Relaxed surfaces of RbDyTe2 (R-3m)

Miller indices refer to the conventional cell with roughly a = 4.5 Å, c = 25.4 Å. A slab's termination, or an adsorbate's site, needn't be the most stable one. Unless it was free, the lattice is the bulk crystal's, which may come from another functional.

A (10-14) slab (5 Dy, 5 Rb and 10 Te atoms), relaxed in r2SCAN:
20
Lattice="4.5091 0 0 0 9.9678 0 0 0 29.6665" pbc="T T F"
Rb 2.255 3.798 7.928
Te 0 6.75 7.892
Te 0 0.897 8.376
Dy 2.255 8.707 8.476
Te 2.255 8.756 11.428
Dy 0 0.959 11.49
Rb 0 5.867 11.458
Te 2.255 3.05 11.695
Te 0 0.826 14.604
Dy 2.255 2.944 14.833
Rb 2.255 7.928 14.833
Te 0 5.062 15.062
Te 2.255 2.838 17.971
Rb 0 0.022 18.209
Dy 0 4.929 18.177
Te 2.255 7.1 18.239
Dy 2.255 7.149 21.19
Te 0 4.991 21.29
Rb 2.255 2.09 21.738
Te 0 9.106 21.774

A (10-17) slab (12 Dy, 12 Rb and 24 Te atoms), relaxed in r2SCAN:
48
Lattice="9.0182 0 0 -2.2546 12.4607 0 0 0 31.8823" pbc="T T F"
Rb 6.763 11.984 7.912
Te 0.021 9.606 8.951
Te 4.489 9.605 8.952
Te -0.002 5.528 9.565
Te 4.511 5.552 9.575
Dy 2.251 7.589 9.622
Dy 6.767 7.602 9.641
Rb 2.295 2.887 10.562
Rb 6.723 2.884 10.558
Te 0 0.195 11.507
Te 4.509 0.181 11.552
Dy 0.015 10.569 11.899
Dy 4.493 10.567 11.896
Te 2.253 8.451 12.445
Te 6.765 8.467 12.459
Rb -0.003 5.684 13.275
Rb 4.512 5.694 13.284
Te 2.256 3.024 14.26
Te 6.763 3.024 14.253
Dy -0.002 0.923 14.592
Dy 4.512 0.908 14.584
Te -0.01 11.275 14.933
Te 4.519 11.272 14.932
Rb 2.252 8.57 15.936
Rb 6.766 8.563 15.947
Te 0.01 5.858 16.949
Te 4.5 5.861 16.95
Dy 2.257 3.749 17.29
Dy 6.761 3.764 17.298
Te -0.001 1.648 17.623
Te 4.51 1.649 17.63
Rb 0.003 11.449 18.607
Rb 4.506 11.439 18.598
Te 2.253 8.666 19.423
Te 6.765 8.682 19.437
Dy -0.015 6.564 19.984
Dy 4.525 6.566 19.987
Te 6.764 4.491 20.33
Te 2.254 4.477 20.376
Rb -0.041 1.785 21.32
Rb 4.55 1.788 21.325
Dy 2.251 9.531 22.242
Dy 6.767 9.544 22.26
Te 0.002 11.605 22.318
Te 4.507 11.58 22.307
Te -0.021 7.527 22.931
Te 4.53 7.527 22.931
Rb 2.255 5.149 23.97

A (0001) slab (4 Dy, 4 Rb and 8 Te atoms), relaxed in r2SCAN:
16
Lattice="4.5091 0 0 0 7.81 0 0 0 32.8997" pbc="T T F"
Rb 0 7.807 8.356
Te 0 2.645 10.489
Te 2.255 6.468 10.517
Dy 2.255 1.33 12.184
Dy 0 5.18 12.225
Te 0 0 13.882
Te 2.255 3.904 13.917
Rb 2.255 6.53 16.438
Rb 0 2.582 16.461
Te 2.255 1.301 19.017
Te 0 5.208 18.983
Dy 2.255 3.931 20.675
Dy 0 7.781 20.716
Te 0 2.643 22.382
Te 2.255 6.466 22.41
Rb 2.255 1.305 24.543

A (10-11) slab (8 Dy, 8 Rb and 16 Te atoms), relaxed in r2SCAN:
32
Lattice="8.8896 0 0 2.2872 8.7234 0 0 0 31.34" pbc="T T F"
Rb 2.591 8.661 7.765
Te 3.375 1.435 8.75
Te 4.481 5.828 8.768
Dy 5.349 3.274 10.091
Dy 6.511 7.601 10.106
Te 6.801 0.559 10.812
Te 7.878 4.915 10.88
Rb 1.114 2.096 11.611
Rb 2.219 6.353 11.623
Te 4.28 3.526 12.837
Te 5.42 7.916 12.836
Dy 5.629 0.852 13.741
Dy 6.751 5.225 13.746
Te 9.125 6.928 14.747
Te 7.969 2.575 14.763
Rb 2.29 4.056 15.676
Rb 3.428 8.429 15.664
Te 4.351 1.187 16.577
Te 5.483 5.557 16.593
Dy 6.692 2.91 17.599
Dy 7.856 7.26 17.594
Te 8.04 0.236 18.503
Te 9.187 4.57 18.504
Rb 2.316 1.666 19.729
Rb 3.499 6.132 19.717
Te 5.52 3.203 20.528
Te 6.73 7.57 20.46
Dy 6.972 0.488 21.249
Dy 8.097 4.884 21.234
Te 8.945 2.327 22.59
Te 10.126 6.657 22.572
Rb 3.127 3.825 23.575
